Relaxed surfaces of MnAlGe (Fdd2)

Miller indices refer to the conventional cell with roughly a = 4.7 Å, b = 8.7 Å, c = 7.9 Å. A slab's termination, or an adsorbate's site, needn't be the most stable one. Unless it was free, the lattice is the bulk crystal's, which may come from another functional.

A (010) slab (6 Al, 6 Ge and 6 Mn atoms), relaxed in r2SCAN:
18
Lattice="4.7172 0 0 -2.3586 4.0441 0 0 0 25.2274" pbc="T T F"
Ge 1.223 0.672 6.944
Mn 3.494 2.063 7.099
Al 1.162 3.392 7.123
Mn 2.339 0.02 9.327
Al 0.028 1.342 9.275
Ge 2.359 2.628 9.337
Ge 3.548 0.619 11.503
Mn 1.172 2.04 11.518
Al -1.175 3.398 11.528
Mn -0.007 0.019 13.71
Al 2.363 1.376 13.699
Ge 0.011 2.641 13.724
Ge 1.18 0.606 15.89
Mn 3.519 2.043 15.9
Al 1.208 3.365 15.953
Mn 2.315 0.041 18.128
Al -0.016 1.371 18.104
Ge 2.403 2.695 18.283

A (113) slab (10 Al, 10 Ge and 10 Mn atoms, net moment 0.6 μB), relaxed in r2SCAN with the first 12 atoms held:
30
Lattice="4.9738 0 0 -1.6183 7.4272 0 0 0 23.966" pbc="T T F"
Al 1.368 0.81 9.967
Mn 2.487 3.289 9.971
Ge 3.605 5.81 10.042
Al 3.855 1.911 11.663
Mn 0 4.39 11.667
Ge 1.118 6.911 11.738
Al 2.487 4.754 12.228
Mn -1.368 7.232 12.233
Ge 1.368 2.327 12.303
Mn 2.737 0.906 13.929
Al 0 5.855 13.924
Ge 3.855 3.428 13.999
Ge 2.166 6.414 6.988
Al -0.077 1.516 7.082
Mn 1.101 3.951 7.21
Ge 2.443 1.786 7.636
Al 3.602 4.263 7.581
Mn -0.28 6.739 7.657
Mn 3.858 0.432 9.363
Al 1.159 5.438 9.4
Ge -0.019 2.955 9.454
Mn 1.348 3.749 14.461
Ge 2.47 6.278 14.525
Al 0.296 1.299 14.623
Mn 3.832 4.921 16.13
Al 2.599 2.396 16.253
Ge 0.015 7.246 16.531
Mn 4.132 0.261 16.814
Al 1.419 5.057 16.817
Ge 0.103 2.838 17.023

A (111) slab (6 Al, 6 Ge and 6 Mn atoms, net moment 1.1 μB), relaxed in r2SCAN with the first 6 atoms held:
18
Lattice="4.6817 0 0 -1.1883 4.8297 0 0 0 24.4399" pbc="T T F"
Ge 1.162 1.952 10.835
Mn 0.058 4.242 11.104
Mn 3.588 1.397 12.028
Al 2.416 3.67 12.333
Al 1.263 0.826 13.257
Ge 0.009 3.078 13.605
Ge 3.608 3.529 6.917
Mn 3.507 0.996 7.288
Mn 1.277 3.117 8.205
Al 1.14 0.503 8.571
Al 3.609 2.617 9.446
Ge 2.284 4.828 9.905
Ge 3.551 0.261 14.607
Mn 2.398 2.51 14.818
Mn 0.014 4.514 15.713
Al 0.012 2.017 16.314
Al 2.423 3.893 17.023
Ge 2.23 1.297 17.439

A (110) slab (10 Al, 10 Ge and 10 Mn atoms, net moment 0.4 μB), relaxed in r2SCAN:
30
Lattice="4.9738 0 0 0 8.0883 0 0 0 22.5862" pbc="T T F"
Al 2.522 0.912 6.912
Ge 2.667 3.639 6.906
Ge 4.836 5.429 6.917
Al 0.082 2.585 7.032
Mn 2.38 6.227 7.021
Mn 0.055 8.02 7.194
Al 1.353 4.638 9.076
Ge 3.849 1.372 9.16
Mn 1.367 1.954 9.212
Mn 3.864 3.949 9.202
Al 3.95 6.581 9.184
Ge 1.452 7.449 9.23
Al 0.25 0.572 11.293
Al 2.737 2.594 11.293
Ge 0.25 3.389 11.293
Ge 2.737 5.378 11.293
Mn 0.25 5.973 11.293
Mn 2.737 7.996 11.293
Ge 1.624 1.372 13.426
Mn 4.107 1.954 13.374
Mn 1.61 3.949 13.384
Al 1.524 6.581 13.402
Ge 4.021 7.449 13.356
Al 4.121 4.638 13.51
Mn 0.444 8.02 15.393
Al 0.418 2.585 15.554
Mn 3.094 6.227 15.565
Al 2.952 0.912 15.674
Ge 2.806 3.639 15.681
Ge 0.638 5.429 15.67
